Relaxed structures: R3m GeTe(11-20) on Pnma YF3(010)

3 cells of GeTe(11-20) on 3 of YF3(010), with [1-102] along [101]; the film is strained by +4.6% and +1.9% in the plane and −1.8% along its normal. The learned potential PET-MAD placed the film on the substrate, for up to three pairs of terminations. DFT then relaxed up to 6 Å on each side of the interface, with the rest of the substrate held and the rest of the film rigid, and the same atoms of each slab alone.

The strained slab of R3m GeTe(11-20) alone (33 Ge and 33 Te atoms), relaxed in r2SCAN+rVV10:
66
Lattice="4.3396 6.3697 0 -8.6792 6.3697 0 0 0 33.6" pbc="T T F"
Te -0.276 1.057 6.546
Te -1.724 5.305 6.548
Te -3.171 9.551 6.546
Ge -5.026 4.088 6.762
Ge 0.761 6.211 6.763
Ge -6.472 8.335 6.761
Ge -1.157 2.929 8.39
Ge -2.604 7.178 8.39
Ge -4.05 11.423 8.391
Te 1.833 4.261 8.508
Te -5.401 6.385 8.507
Te 0.386 8.508 8.508
Te -0.291 1.03 10.652
Ge -4.868 3.816 10.75
Te -1.737 5.277 10.652
Ge 0.918 5.939 10.749
Ge -6.315 8.061 10.749
Te -3.184 9.523 10.652
Ge -1.132 2.726 12.697
Te 1.865 4.17 12.7
Te -5.368 6.293 12.7
Ge -2.579 6.973 12.697
Te 0.418 8.417 12.7
Ge -4.025 11.219 12.697
Ge -4.748 3.788 14.747
Ge 1.038 5.911 14.747
Ge -6.195 8.034 14.747
Te -0.305 0.985 14.75
Te -1.752 5.232 14.75
Te -3.198 9.478 14.75
Ge -1.132 2.726 16.798
Te 1.865 4.17 16.8
Te -5.368 6.293 16.8
Ge -2.579 6.973 16.798
Te 0.418 8.417 16.8
Ge -4.025 11.219 16.798
Ge -4.748 3.788 18.848
Ge 1.038 5.911 18.848
Ge -6.195 8.034 18.848
Te -0.305 0.985 18.851
Te -1.752 5.232 18.851
Te -3.198 9.478 18.851
Ge -1.132 2.726 20.898
Te 1.865 4.17 20.901
Te -5.368 6.293 20.901
Ge -2.579 6.973 20.898
Te 0.418 8.417 20.901
Ge -4.025 11.219 20.898
Te -0.297 1.019 22.946
Ge -4.852 3.825 22.867
Te -1.743 5.266 22.946
Ge 0.934 5.948 22.867
Ge -6.299 8.071 22.867
Te -3.19 9.512 22.946
Te 1.842 4.248 25.09
Te -5.391 6.371 25.09
Te 0.395 8.494 25.09
Ge -1.133 2.928 25.236
Ge -2.579 7.174 25.236
Ge -4.026 11.421 25.236
Ge -4.98 4.082 26.846
Ge 0.806 6.205 26.846
Ge -6.427 8.328 26.846
Te -0.273 1.046 27.082
Te -1.72 5.293 27.082
Te -3.166 9.539 27.082
